Relaxed structures from a DFT study of RhCl(PF3)2 adsorbed on Rh(111) precovered with 6.4 Cl per nm²

They can include metastable forms and reference structures, such as a clean host or a free molecule. Learned potentials proposed many of the starting structures, and made any amorphous part.

A slab (Cl10Rh100), relaxed in rev-vdW-DF2 with the first 50 atoms held:
110
Lattice="13.4753 0 0 -6.7377 11.67 0 0 0 22.5" pbc="T T F"
Rh 0 1.556 6
Rh 2.695 1.556 6
Rh 5.39 1.556 6
Rh 8.085 1.556 6
Rh 10.78 1.556 6
Rh -1.347 3.89 6
Rh 1.348 3.89 6
Rh 4.043 3.89 6
Rh 6.738 3.89 6
Rh 9.433 3.89 6
Rh -2.695 6.224 6
Rh 0 6.224 6
Rh 2.695 6.224 6
Rh 5.39 6.224 6
Rh 8.085 6.224 6
Rh -4.043 8.558 6
Rh -1.347 8.558 6
Rh 1.348 8.558 6
Rh 4.043 8.558 6
Rh 6.738 8.558 6
Rh -5.39 10.892 6
Rh -2.695 10.892 6
Rh 0 10.892 6
Rh 2.695 10.892 6
Rh 5.39 10.892 6
Rh 1.348 0.778 8.2
Rh 4.043 0.778 8.2
Rh 6.738 0.778 8.2
Rh 9.433 0.778 8.2
Rh 12.128 0.778 8.2
Rh 0 3.112 8.2
Rh 2.695 3.112 8.2
Rh 5.39 3.112 8.2
Rh 8.085 3.112 8.2
Rh 10.78 3.112 8.2
Rh -1.347 5.446 8.2
Rh 1.348 5.446 8.2
Rh 4.043 5.446 8.2
Rh 6.738 5.446 8.2
Rh 9.433 5.446 8.2
Rh -2.695 7.78 8.2
Rh 0 7.78 8.2
Rh 2.695 7.78 8.2
Rh 5.39 7.78 8.2
Rh 8.085 7.78 8.2
Rh -4.043 10.114 8.2
Rh -1.347 10.114 8.2
Rh 1.348 10.114 8.2
Rh 4.043 10.114 8.2
Rh 6.738 10.114 8.2
Rh 5.398 0 10.357
Rh 10.779 0.01 10.367
Rh -1.332 2.327 10.375
Rh 1.355 2.334 10.357
Rh 4.04 2.318 10.404
Rh 6.737 2.345 10.367
Rh 9.424 2.321 10.371
Rh -2.687 4.668 10.357
Rh -0.003 4.652 10.404
Rh 2.694 4.678 10.367
Rh 5.381 4.655 10.372
Rh 8.101 4.661 10.375
Rh -1.348 7.012 10.367
Rh 1.339 6.989 10.372
Rh 4.058 6.995 10.375
Rh 6.745 7.002 10.357
Rh 9.43 6.986 10.404
Rh -5.391 9.347 10.367
Rh -2.704 9.323 10.372
Rh 0.016 9.329 10.375
Rh 2.703 9.336 10.357
Rh 5.387 9.32 10.404
Rh -4.027 11.663 10.375
Rh 1.345 11.654 10.404
Rh 6.729 11.657 10.372
Rh 2.728 1.536 12.534
Rh 10.775 1.548 12.521
Rh -0.008 1.565 12.54
Rh -1.314 3.87 12.534
Rh 6.733 3.882 12.521
Rh 9.424 3.899 12.54
Rh 2.69 6.216 12.521
Rh 5.382 6.233 12.54
Rh 8.118 6.204 12.534
Rh 4.076 8.538 12.534
Rh -1.352 8.55 12.521
Rh 1.339 8.567 12.54
Rh -5.395 10.884 12.521
Rh -2.703 10.901 12.54
Rh 0.033 10.872 12.534
Rh 5.392 1.583 12.573
Rh 8.067 1.56 12.563
Rh 1.349 3.917 12.573
Rh 4.024 3.894 12.563
Rh -0.018 6.228 12.563
Rh -2.693 6.251 12.573
Rh -4.061 8.562 12.563
Rh 6.739 8.585 12.573
Rh 2.697 10.919 12.573
Rh 5.372 10.896 12.563
Cl 1.286 0.771 14.413
Cl 10.718 3.105 14.413
Cl 6.676 5.439 14.413
Cl 2.634 7.773 14.413
Cl -1.409 10.107 14.413
Cl 6.759 1.628 14.559
Cl 2.717 3.962 14.559
Cl -1.326 6.296 14.559
Cl 8.107 8.63 14.559
Cl 4.064 10.964 14.559

A slab (Cl10Rh100), relaxed in rev-vdW-DF2 with the first 50 atoms held:
110
Lattice="13.4753 0 0 -6.7377 11.67 0 0 0 22.5" pbc="T T F"
Rh 0 1.556 6
Rh 2.695 1.556 6
Rh 5.39 1.556 6
Rh 8.085 1.556 6
Rh 10.78 1.556 6
Rh -1.347 3.89 6
Rh 1.348 3.89 6
Rh 4.043 3.89 6
Rh 6.738 3.89 6
Rh 9.433 3.89 6
Rh -2.695 6.224 6
Rh 0 6.224 6
Rh 2.695 6.224 6
Rh 5.39 6.224 6
Rh 8.085 6.224 6
Rh -4.043 8.558 6
Rh -1.347 8.558 6
Rh 1.348 8.558 6
Rh 4.043 8.558 6
Rh 6.738 8.558 6
Rh -5.39 10.892 6
Rh -2.695 10.892 6
Rh 0 10.892 6
Rh 2.695 10.892 6
Rh 5.39 10.892 6
Rh 1.348 0.778 8.2
Rh 4.043 0.778 8.2
Rh 6.738 0.778 8.2
Rh 9.433 0.778 8.2
Rh 12.128 0.778 8.2
Rh 0 3.112 8.2
Rh 2.695 3.112 8.2
Rh 5.39 3.112 8.2
Rh 8.085 3.112 8.2
Rh 10.78 3.112 8.2
Rh -1.347 5.446 8.2
Rh 1.348 5.446 8.2
Rh 4.043 5.446 8.2
Rh 6.738 5.446 8.2
Rh 9.433 5.446 8.2
Rh -2.695 7.78 8.2
Rh 0 7.78 8.2
Rh 2.695 7.78 8.2
Rh 5.39 7.78 8.2
Rh 8.085 7.78 8.2
Rh -4.043 10.114 8.2
Rh -1.347 10.114 8.2
Rh 1.348 10.114 8.2
Rh 4.043 10.114 8.2
Rh 6.738 10.114 8.2
Rh 5.39 4.663 10.34
Rh 5.394 0 10.356
Rh 10.78 0.014 10.378
Rh 13.466 0.004 10.409
Rh -1.346 2.332 10.352
Rh 1.363 2.327 10.356
Rh 4.044 2.331 10.418
Rh 6.74 2.34 10.357
Rh 9.417 2.327 10.373
Rh -2.687 4.66 10.381
Rh -0.001 4.665 10.356
Rh 2.689 4.665 10.406
Rh 8.094 4.673 10.409
Rh -4.035 6.992 10.368
Rh -1.346 7.015 10.364
Rh 1.341 6.988 10.37
Rh 4.047 7.002 10.361
Rh 6.736 7 10.367
Rh -5.397 9.348 10.372
Rh -2.707 9.326 10.369
Rh 0.017 9.333 10.373
Rh 2.703 9.338 10.355
Rh 5.39 9.329 10.408
Rh -4.029 11.661 10.372
Rh 1.347 11.655 10.404
Rh -0.012 1.547 12.526
Rh 8.057 1.561 12.548
Rh -1.346 3.891 12.5
Rh 1.376 3.894 12.547
Rh 6.732 3.919 12.542
Rh 2.666 6.195 12.535
Rh 5.386 6.22 12.539
Rh 8.105 6.203 12.539
Rh -1.351 8.546 12.513
Rh 4.065 8.537 12.53
Rh -4.041 8.562 12.529
Rh 1.343 8.561 12.537
Rh -2.706 10.889 12.53
Rh 0.038 10.868 12.534
Rh 2.727 1.535 12.576
Rh 5.39 1.577 12.556
Rh 10.75 1.575 12.551
Rh 4.029 3.885 12.567
Rh 9.409 3.896 12.568
Rh -2.687 6.233 12.562
Rh -0.017 6.237 12.556
Rh 6.714 8.574 12.555
Rh -5.392 10.904 12.564
Rh 2.699 10.913 12.571
Rh 5.387 10.91 12.575
Cl 0.128 3.082 14.41
Cl 2.611 7.698 14.415
Cl 8.073 7.795 14.409
Cl -1.33 10.024 14.421
Cl 6.729 1.509 14.545
Cl 10.155 2.849 14.549
Cl 5.288 4.771 14.462
Cl 2.158 0.255 14.56
Cl -1.374 6.269 14.551
Cl 4.074 10.855 14.558

A slab (Cl10Rh100), relaxed in rev-vdW-DF2 with the first 50 atoms held:
110
Lattice="13.4753 0 0 -6.7377 11.67 0 0 0 22.5" pbc="T T F"
Rh 0 1.556 6
Rh 2.695 1.556 6
Rh 5.39 1.556 6
Rh 8.085 1.556 6
Rh 10.78 1.556 6
Rh -1.347 3.89 6
Rh 1.348 3.89 6
Rh 4.043 3.89 6
Rh 6.738 3.89 6
Rh 9.433 3.89 6
Rh -2.695 6.224 6
Rh 0 6.224 6
Rh 2.695 6.224 6
Rh 5.39 6.224 6
Rh 8.085 6.224 6
Rh -4.043 8.558 6
Rh -1.347 8.558 6
Rh 1.348 8.558 6
Rh 4.043 8.558 6
Rh 6.738 8.558 6
Rh -5.39 10.892 6
Rh -2.695 10.892 6
Rh 0 10.892 6
Rh 2.695 10.892 6
Rh 5.39 10.892 6
Rh 1.348 0.778 8.2
Rh 4.043 0.778 8.2
Rh 6.738 0.778 8.2
Rh 9.433 0.778 8.2
Rh 12.128 0.778 8.2
Rh 0 3.112 8.2
Rh 2.695 3.112 8.2
Rh 5.39 3.112 8.2
Rh 8.085 3.112 8.2
Rh 10.78 3.112 8.2
Rh -1.347 5.446 8.2
Rh 1.348 5.446 8.2
Rh 4.043 5.446 8.2
Rh 6.738 5.446 8.2
Rh 9.433 5.446 8.2
Rh -2.695 7.78 8.2
Rh 0 7.78 8.2
Rh 2.695 7.78 8.2
Rh 5.39 7.78 8.2
Rh 8.085 7.78 8.2
Rh -4.043 10.114 8.2
Rh -1.347 10.114 8.2
Rh 1.348 10.114 8.2
Rh 4.043 10.114 8.2
Rh 6.738 10.114 8.2
Rh 5.398 0 10.357
Rh 10.78 0.011 10.367
Rh -1.332 2.327 10.375
Rh 1.355 2.334 10.357
Rh 4.039 2.318 10.405
Rh 6.737 2.345 10.367
Rh 9.424 2.321 10.371
Rh -2.687 4.668 10.357
Rh -0.003 4.653 10.404
Rh 2.694 4.679 10.367
Rh 5.382 4.655 10.371
Rh 8.101 4.661 10.375
Rh -1.348 7.013 10.367
Rh 1.339 6.989 10.371
Rh 4.058 6.995 10.375
Rh 6.746 7.002 10.357
Rh 9.43 6.986 10.404
Rh -5.391 9.347 10.367
Rh -2.703 9.323 10.372
Rh 0.015 9.329 10.375
Rh 2.703 9.336 10.357
Rh 5.387 9.32 10.404
Rh -4.027 11.663 10.374
Rh 1.345 11.654 10.404
Rh 6.729 11.657 10.371
Rh 2.728 1.536 12.535
Rh 10.775 1.549 12.521
Rh -0.009 1.565 12.538
Rh -1.314 3.871 12.534
Rh 6.733 3.883 12.521
Rh 9.424 3.899 12.539
Rh 2.691 6.216 12.52
Rh 5.382 6.233 12.539
Rh 8.119 6.204 12.534
Rh 4.077 8.539 12.534
Rh -1.353 8.551 12.521
Rh 1.339 8.567 12.539
Rh -5.395 10.885 12.521
Rh -2.703 10.901 12.539
Rh 0.033 10.873 12.534
Rh 5.391 1.583 12.571
Rh 8.067 1.561 12.562
Rh 1.349 3.918 12.572
Rh 4.024 3.894 12.562
Rh -0.018 6.229 12.562
Rh -2.694 6.252 12.572
Rh -4.061 8.563 12.562
Rh 6.739 8.586 12.572
Rh 2.697 10.92 12.571
Rh 5.373 10.897 12.562
Cl 1.289 0.778 14.412
Cl 10.719 3.108 14.413
Cl 6.677 5.442 14.413
Cl 2.634 7.777 14.412
Cl -1.41 10.11 14.413
Cl 6.758 1.634 14.557
Cl 2.717 3.976 14.556
Cl -1.327 6.304 14.557
Cl 8.106 8.638 14.557
Cl 4.063 10.972 14.557

A slab (Cl10Rh100), relaxed in rev-vdW-DF2 with the first 50 atoms held:
110
Lattice="13.4753 0 0 -6.7377 11.67 0 0 0 22.5" pbc="T T F"
Rh 0 1.556 6
Rh 2.695 1.556 6
Rh 5.39 1.556 6
Rh 8.085 1.556 6
Rh 10.78 1.556 6
Rh -1.347 3.89 6
Rh 1.348 3.89 6
Rh 4.043 3.89 6
Rh 6.738 3.89 6
Rh 9.433 3.89 6
Rh -2.695 6.224 6
Rh 0 6.224 6
Rh 2.695 6.224 6
Rh 5.39 6.224 6
Rh 8.085 6.224 6
Rh -4.043 8.558 6
Rh -1.347 8.558 6
Rh 1.348 8.558 6
Rh 4.043 8.558 6
Rh 6.738 8.558 6
Rh -5.39 10.892 6
Rh -2.695 10.892 6
Rh 0 10.892 6
Rh 2.695 10.892 6
Rh 5.39 10.892 6
Rh 1.348 0.778 8.2
Rh 4.043 0.778 8.2
Rh 6.738 0.778 8.2
Rh 9.433 0.778 8.2
Rh 12.128 0.778 8.2
Rh 0 3.112 8.2
Rh 2.695 3.112 8.2
Rh 5.39 3.112 8.2
Rh 8.085 3.112 8.2
Rh 10.78 3.112 8.2
Rh -1.347 5.446 8.2
Rh 1.348 5.446 8.2
Rh 4.043 5.446 8.2
Rh 6.738 5.446 8.2
Rh 9.433 5.446 8.2
Rh -2.695 7.78 8.2
Rh 0 7.78 8.2
Rh 2.695 7.78 8.2
Rh 5.39 7.78 8.2
Rh 8.085 7.78 8.2
Rh -4.043 10.114 8.2
Rh -1.347 10.114 8.2
Rh 1.348 10.114 8.2
Rh 4.043 10.114 8.2
Rh 6.738 10.114 8.2
Rh 6.743 6.998 10.342
Rh -4.042 11.667 10.338
Rh 5.399 0.005 10.407
Rh 1.351 2.333 10.36
Rh 4.041 2.331 10.366
Rh 6.748 2.329 10.37
Rh 9.434 2.348 10.37
Rh 12.12 2.32 10.371
Rh -2.68 4.666 10.37
Rh 0.006 4.669 10.356
Rh 2.694 4.662 10.41
Rh 5.381 4.675 10.361
Rh 8.075 4.662 10.386
Rh -4.04 6.996 10.372
Rh -1.348 6.987 10.407
Rh 1.348 7.015 10.376
Rh 4.034 7.003 10.418
Rh -5.384 9.338 10.404
Rh -2.694 9.338 10.355
Rh -0.018 9.327 10.373
Rh 2.696 9.337 10.358
Rh 5.404 9.331 10.359
Rh 1.351 11.665 10.366
Rh 4.036 11.662 10.367
Rh 6.73 11.668 10.406
Rh -0.028 1.523 12.534
Rh 5.409 1.536 12.538
Rh 2.693 1.551 12.538
Rh 10.77 1.56 12.55
Rh -1.349 3.888 12.528
Rh 1.371 3.866 12.531
Rh 6.747 3.894 12.529
Rh 9.434 3.904 12.537
Rh 8.059 6.231 12.534
Rh 1.326 8.566 12.536
Rh 6.764 8.553 12.546
Rh -2.698 10.92 12.541
Rh 2.692 10.89 12.501
Rh 8.093 1.578 12.559
Rh 4.019 3.903 12.553
Rh -2.673 6.184 12.551
Rh 0.01 6.245 12.569
Rh 2.697 6.241 12.581
Rh 5.374 6.238 12.555
Rh -4.039 8.573 12.553
Rh -1.376 8.56 12.551
Rh 4.046 8.554 12.55
Rh -5.396 10.89 12.562
Rh -0.032 10.899 12.559
Rh 5.412 10.882 12.559
Cl -0.033 3.018 14.413
Cl 5.381 3.126 14.408
Cl 2.587 0.101 14.464
Cl 9.433 1.394 14.528
Cl 6.703 6.963 14.457
Cl -2.699 8.508 14.542
Cl 0.924 9.932 14.499
Cl 4.492 9.872 14.512
Cl 10.028 5.04 14.55
Cl 1.373 6.21 14.561

A slab (Cl11F6P2Rh101), relaxed in rev-vdW-DF2 with the first 50 atoms held:
120
Lattice="13.4753 0 0 -6.7377 11.67 0 0 0 25" pbc="T T F"
Rh 0 1.556 6
Rh 2.695 1.556 6
Rh 5.39 1.556 6
Rh 8.085 1.556 6
Rh 10.78 1.556 6
Rh -1.347 3.89 6
Rh 1.348 3.89 6
Rh 4.043 3.89 6
Rh 6.738 3.89 6
Rh 9.433 3.89 6
Rh -2.695 6.224 6
Rh 0 6.224 6
Rh 2.695 6.224 6
Rh 5.39 6.224 6
Rh 8.085 6.224 6
Rh -4.043 8.558 6
Rh -1.347 8.558 6
Rh 1.348 8.558 6
Rh 4.043 8.558 6
Rh 6.738 8.558 6
Rh -5.39 10.892 6
Rh -2.695 10.892 6
Rh 0 10.892 6
Rh 2.695 10.892 6
Rh 5.39 10.892 6
Rh 1.348 0.778 8.2
Rh 4.043 0.778 8.2
Rh 6.738 0.778 8.2
Rh 9.433 0.778 8.2
Rh 12.128 0.778 8.2
Rh 0 3.112 8.2
Rh 2.695 3.112 8.2
Rh 5.39 3.112 8.2
Rh 8.085 3.112 8.2
Rh 10.78 3.112 8.2
Rh -1.347 5.446 8.2
Rh 1.348 5.446 8.2
Rh 4.043 5.446 8.2
Rh 6.738 5.446 8.2
Rh 9.433 5.446 8.2
Rh -2.695 7.78 8.2
Rh 0 7.78 8.2
Rh 2.695 7.78 8.2
Rh 5.39 7.78 8.2
Rh 8.085 7.78 8.2
Rh -4.043 10.114 8.2
Rh -1.347 10.114 8.2
Rh 1.348 10.114 8.2
Rh 4.043 10.114 8.2
Rh 6.738 10.114 8.2
Rh 9.437 2.328 10.34
Rh 0 0.012 10.373
Rh 5.403 0.012 10.396
Rh -1.348 2.336 10.391
Rh 1.353 2.335 10.401
Rh 4.045 2.334 10.357
Rh 6.744 2.33 10.36
Rh 0.006 4.657 10.352
Rh 2.708 4.66 10.371
Rh 5.398 4.688 10.37
Rh 8.08 4.671 10.391
Rh 10.775 4.669 10.354
Rh -4.034 6.998 10.39
Rh -1.341 7.011 10.357
Rh 1.342 6.989 10.379
Rh 4.026 7.009 10.392
Rh 6.745 7.018 10.392
Rh -5.383 9.326 10.373
Rh -0.006 9.348 10.397
Rh 2.705 9.323 10.381
Rh 5.381 9.329 10.379
Rh -2.688 9.355 10.374
Rh -4.05 11.667 10.366
Rh 1.352 11.664 10.379
Rh 4.074 11.663 10.386
Rh 8.103 1.541 12.545
Rh 5.427 1.56 12.523
Rh -1.35 3.868 12.516
Rh 4.041 3.902 12.528
Rh 6.75 3.924 12.524
Rh 9.415 3.884 12.538
Rh -2.719 6.209 12.509
Rh 5.385 6.245 12.536
Rh -0.009 6.252 12.532
Rh 1.303 8.548 12.534
Rh 6.759 8.548 12.528
Rh -5.382 10.903 12.508
Rh -2.706 10.918 12.545
Rh 2.708 10.887 12.506
Rh 2.676 1.548 12.552
Rh 10.777 1.542 12.557
Rh -0.012 1.585 12.573
Rh 1.376 3.875 12.552
Rh 2.663 6.213 12.551
Rh 8.088 6.222 12.581
Rh -4.03 8.568 12.561
Rh -1.347 8.591 12.573
Rh 0.003 10.905 12.609
Rh 5.363 10.904 12.565
Rh 3.948 8.566 12.795
Cl 9.423 2.348 14.438
Cl 5.49 3.158 14.41
Cl -1.402 5.378 14.376
Cl 6.799 10.142 14.392
Cl 3.374 0.429 14.539
Cl 2.153 4.968 14.54
Cl -2.703 8.575 14.542
Cl 4.885 7.306 14.579
Rh 2.253 9.627 14.708
Cl 0.025 1.98 14.816
Cl 8.194 5.984 14.842
Cl 0.212 10.973 14.939
F 11.245 0.153 15.821
F 0.288 7.319 16.012
P 1.582 8.181 16.244
P 3.506 10.672 16.187
F 2.531 7.069 16.822
F 4.483 9.791 17.057
F 2.748 11.408 17.355
F 1.15 8.831 17.615

A slab (Cl11F6P2Rh101), relaxed in rev-vdW-DF2 with the first 50 atoms held:
120
Lattice="13.4753 0 0 -6.7377 11.67 0 0 0 25" pbc="T T F"
Rh 0 1.556 6
Rh 2.695 1.556 6
Rh 5.39 1.556 6
Rh 8.085 1.556 6
Rh 10.78 1.556 6
Rh -1.347 3.89 6
Rh 1.348 3.89 6
Rh 4.043 3.89 6
Rh 6.738 3.89 6
Rh 9.433 3.89 6
Rh -2.695 6.224 6
Rh 0 6.224 6
Rh 2.695 6.224 6
Rh 5.39 6.224 6
Rh 8.085 6.224 6
Rh -4.043 8.558 6
Rh -1.347 8.558 6
Rh 1.348 8.558 6
Rh 4.043 8.558 6
Rh 6.738 8.558 6
Rh -5.39 10.892 6
Rh -2.695 10.892 6
Rh 0 10.892 6
Rh 2.695 10.892 6
Rh 5.39 10.892 6
Rh 1.348 0.778 8.2
Rh 4.043 0.778 8.2
Rh 6.738 0.778 8.2
Rh 9.433 0.778 8.2
Rh 12.128 0.778 8.2
Rh 0 3.112 8.2
Rh 2.695 3.112 8.2
Rh 5.39 3.112 8.2
Rh 8.085 3.112 8.2
Rh 10.78 3.112 8.2
Rh -1.347 5.446 8.2
Rh 1.348 5.446 8.2
Rh 4.043 5.446 8.2
Rh 6.738 5.446 8.2
Rh 9.433 5.446 8.2
Rh -2.695 7.78 8.2
Rh 0 7.78 8.2
Rh 2.695 7.78 8.2
Rh 5.39 7.78 8.2
Rh 8.085 7.78 8.2
Rh -4.043 10.114 8.2
Rh -1.347 10.114 8.2
Rh 1.348 10.114 8.2
Rh 4.043 10.114 8.2
Rh 6.738 10.114 8.2
Rh -2.693 4.669 10.343
Rh 8.089 0.01 10.372
Rh 1.361 2.326 10.356
Rh 4.036 2.338 10.378
Rh 6.726 2.325 10.365
Rh 9.436 2.342 10.375
Rh 12.135 2.318 10.357
Rh -0.009 4.66 10.397
Rh 2.688 4.684 10.385
Rh 5.398 4.663 10.372
Rh 8.086 4.667 10.357
Rh -4.048 7.017 10.354
Rh -1.355 6.996 10.391
Rh 1.338 6.998 10.369
Rh 4.05 7.005 10.373
Rh 6.727 6.984 10.403
Rh 0.006 9.32 10.395
Rh 2.703 9.337 10.376
Rh 5.375 9.327 10.388
Rh 8.082 9.336 10.392
Rh -2.694 9.353 10.372
Rh -4.053 11.668 10.387
Rh -1.341 11.662 10.365
Rh 4.02 11.668 10.401
Rh 6.734 11.661 10.385
Rh 0.012 1.539 12.546
Rh 2.671 1.58 12.546
Rh 5.394 1.555 12.516
Rh 8.079 1.573 12.54
Rh -1.348 3.876 12.538
Rh 1.344 3.904 12.545
Rh 4.049 3.901 12.538
Rh 6.733 3.867 12.543
Rh 9.433 3.895 12.495
Rh -2.684 6.224 12.507
Rh 2.67 6.211 12.512
Rh 8.062 6.26 12.548
Rh 1.314 8.543 12.52
Rh 6.752 8.537 12.53
Rh -2.683 10.893 12.529
Rh 0.007 10.892 12.536
Rh 5.376 10.911 12.531
Rh 10.802 1.535 12.56
Rh -0.026 6.208 12.588
Rh 5.416 6.199 12.58
Rh -4.048 8.592 12.566
Rh -1.352 8.563 12.565
Rh -5.411 10.88 12.619
Rh 2.687 10.931 12.582
Rh 4.104 8.597 12.721
Cl 9.417 5.585 14.386
Cl 2.649 7.747 14.397
Cl 4.326 0.685 14.47
Cl 1.245 2.505 14.471
Cl 7.476 2.73 14.541
Cl 11.296 2.782 14.513
Cl -2.677 8.719 14.54
Cl 1.24 10.824 14.542
Cl 4.64 4.983 14.551
Rh 5.743 9.534 14.702
Cl -0.194 6.01 14.851
Cl -5.627 10.749 14.953
F 10.503 0.29 15.92
F 7.031 6.674 15.857
P 6.164 7.946 16.176
P 4.561 10.636 16.209
F 4.958 7.227 16.89
F 3.423 9.86 16.977
F 6.947 8.411 17.464
F 5.373 11.15 17.459

A slab (Cl11F6P2Rh101), relaxed in rev-vdW-DF2 with the first 50 atoms held:
120
Lattice="13.4753 0 0 -6.7377 11.67 0 0 0 25" pbc="T T F"
Rh 0 1.556 6
Rh 2.695 1.556 6
Rh 5.39 1.556 6
Rh 8.085 1.556 6
Rh 10.78 1.556 6
Rh -1.347 3.89 6
Rh 1.348 3.89 6
Rh 4.043 3.89 6
Rh 6.738 3.89 6
Rh 9.433 3.89 6
Rh -2.695 6.224 6
Rh 0 6.224 6
Rh 2.695 6.224 6
Rh 5.39 6.224 6
Rh 8.085 6.224 6
Rh -4.043 8.558 6
Rh -1.347 8.558 6
Rh 1.348 8.558 6
Rh 4.043 8.558 6
Rh 6.738 8.558 6
Rh -5.39 10.892 6
Rh -2.695 10.892 6
Rh 0 10.892 6
Rh 2.695 10.892 6
Rh 5.39 10.892 6
Rh 1.348 0.778 8.2
Rh 4.043 0.778 8.2
Rh 6.738 0.778 8.2
Rh 9.433 0.778 8.2
Rh 12.128 0.778 8.2
Rh 0 3.112 8.2
Rh 2.695 3.112 8.2
Rh 5.39 3.112 8.2
Rh 8.085 3.112 8.2
Rh 10.78 3.112 8.2
Rh -1.347 5.446 8.2
Rh 1.348 5.446 8.2
Rh 4.043 5.446 8.2
Rh 6.738 5.446 8.2
Rh 9.433 5.446 8.2
Rh -2.695 7.78 8.2
Rh 0 7.78 8.2
Rh 2.695 7.78 8.2
Rh 5.39 7.78 8.2
Rh 8.085 7.78 8.2
Rh -4.043 10.114 8.2
Rh -1.347 10.114 8.2
Rh 1.348 10.114 8.2
Rh 4.043 10.114 8.2
Rh 6.738 10.114 8.2
Rh 12.126 2.328 10.341
Rh 2.682 0.011 10.398
Rh 8.088 0.011 10.371
Rh 1.344 2.329 10.362
Rh 4.043 2.334 10.356
Rh 6.734 2.336 10.4
Rh 9.434 2.338 10.392
Rh -2.686 4.668 10.353
Rh 0.008 4.673 10.392
Rh 2.691 4.686 10.371
Rh 5.379 4.661 10.37
Rh 8.081 4.657 10.354
Rh -4.045 7.011 10.356
Rh -1.355 6.998 10.387
Rh 1.342 7.017 10.392
Rh 4.058 7.009 10.389
Rh 6.746 6.991 10.382
Rh -5.384 9.347 10.396
Rh -0.004 9.326 10.374
Rh 2.705 9.328 10.376
Rh 5.382 9.325 10.385
Rh -2.699 9.355 10.374
Rh -1.338 11.667 10.366
Rh 4.013 11.665 10.385
Rh 6.734 11.664 10.379
Rh -0.024 1.54 12.546
Rh 5.402 1.547 12.549
Rh 2.655 1.558 12.527
Rh -1.338 3.884 12.539
Rh 1.329 3.925 12.524
Rh 4.037 3.901 12.528
Rh 9.43 3.868 12.519
Rh -2.676 6.208 12.506
Rh 2.697 6.244 12.537
Rh 5.413 6.214 12.55
Rh 8.088 6.253 12.533
Rh 1.323 8.548 12.529
Rh 6.777 8.549 12.533
Rh -2.689 10.917 12.543
Rh -0.014 10.905 12.51
Rh 5.372 10.887 12.511
Rh 10.779 1.541 12.555
Rh 8.091 1.585 12.571
Rh 6.703 3.874 12.553
Rh -0.008 6.224 12.581
Rh -4.05 8.593 12.576
Rh -1.368 8.565 12.56
Rh -5.401 10.905 12.611
Rh 2.714 10.902 12.557
Rh 4.126 8.568 12.782
Cl -1.346 2.352 14.438
Cl 2.579 3.157 14.411
Cl 9.472 5.385 14.375
Cl 1.271 10.143 14.393
Cl 4.698 0.433 14.54
Cl 5.912 4.964 14.537
Cl -2.698 8.579 14.544
Cl 3.188 7.313 14.579
Rh 5.821 9.617 14.709
Cl 8.054 1.978 14.814
Cl -0.121 5.99 14.842
Cl -5.619 10.965 14.939
F 10.308 0.149 15.817
F 7.778 7.301 16.017
P 6.489 8.17 16.248
P 4.568 10.665 16.186
F 5.536 7.067 16.835
F 3.588 9.793 17.061
F 5.33 11.403 17.351
F 6.929 8.825 17.615
